Relaxed structures: RuAl(110) on LaScO3(100) (orthorhombic perovskite structure)

The metal film is strained to fit the substrate, and the learned potential PET-MAD placed it. DFT then relaxed the substrate's upper half and the film's two nearest planes, with the rest of the film rigid.

The substrate's slab alone (8 La, 24 O and 8 Sc atoms), relaxed in r2SCAN+rVV10:
40
Lattice="0 5.6646 0 -8.0714 0 0 0 0 29.6638" pbc="T T F"
O -7.952 0.891 5.5
O -4.155 0.891 5.501
O -6.054 3.338 6.114
La -2.018 0.109 6.211
Sc -7.97 2.668 6.434
Sc -4.138 2.668 6.433
O -2.018 2.457 6.499
La -6.055 5.635 6.536
O -3.653 4.466 7.526
O -0.382 4.466 7.526
O -7.659 1.718 8.153
O -4.447 1.719 8.154
La -2.019 2.933 8.971
O -6.054 5.099 9.076
Sc -8.049 5.636 9.234
Sc -4.059 5.636 9.233
O -2.018 0.529 9.326
La -6.054 2.774 9.602
O -3.618 3.99 10.446
O -0.418 3.99 10.446
O -7.654 1.158 10.974
O -4.453 1.158 10.974
La -2.019 5.606 11.819
O -6.054 3.361 12.096
Sc -4.013 2.803 12.186
Sc -0.024 2.803 12.186
O -2.019 2.267 12.344
La -6.053 0.102 12.449
O -0.414 4.549 13.267
O -3.626 4.551 13.266
O -7.69 1.632 13.892
O -4.419 1.633 13.892
La -2.018 2.802 14.883
O -6.054 5.29 14.921
Sc -3.935 5.5 14.986
Sc -0.102 5.5 14.986
La -6.054 2.941 15.206
O -2.018 0.505 15.306
O -3.917 3.723 15.918
O -0.119 3.723 15.918

The strained film alone (16 Al and 16 Ru atoms), relaxed in r2SCAN+rVV10:
32
Lattice="0 5.6646 0 -8.0714 0 0 0 0 29.6638" pbc="T T F"
Ru -5.888 0.605 17.81
Ru -1.852 0.605 17.81
Al -7.905 2.021 17.804
Al -3.87 2.021 17.804
Ru -5.888 3.437 17.81
Ru -1.852 3.437 17.81
Al -7.905 4.853 17.804
Al -3.87 4.853 17.804
Ru -7.906 0.604 19.977
Ru -3.87 0.604 19.977
Al -5.888 2.02 19.986
Al -1.852 2.02 19.986
Ru -7.906 3.437 19.977
Ru -3.87 3.437 19.977
Al -5.888 4.853 19.986
Al -1.852 4.853 19.986
Ru -5.888 0.604 22.131
Ru -1.852 0.604 22.131
Al -7.906 2.02 22.131
Al -3.87 2.02 22.131
Ru -5.888 3.436 22.131
Ru -1.852 3.436 22.131
Al -7.906 4.852 22.131
Al -3.87 4.852 22.131
Ru -7.906 0.604 24.236
Ru -3.87 0.604 24.236
Al -5.888 2.02 24.236
Al -1.852 2.02 24.236
Ru -7.906 3.436 24.236
Ru -3.87 3.436 24.236
Al -5.888 4.852 24.236
Al -1.852 4.852 24.236
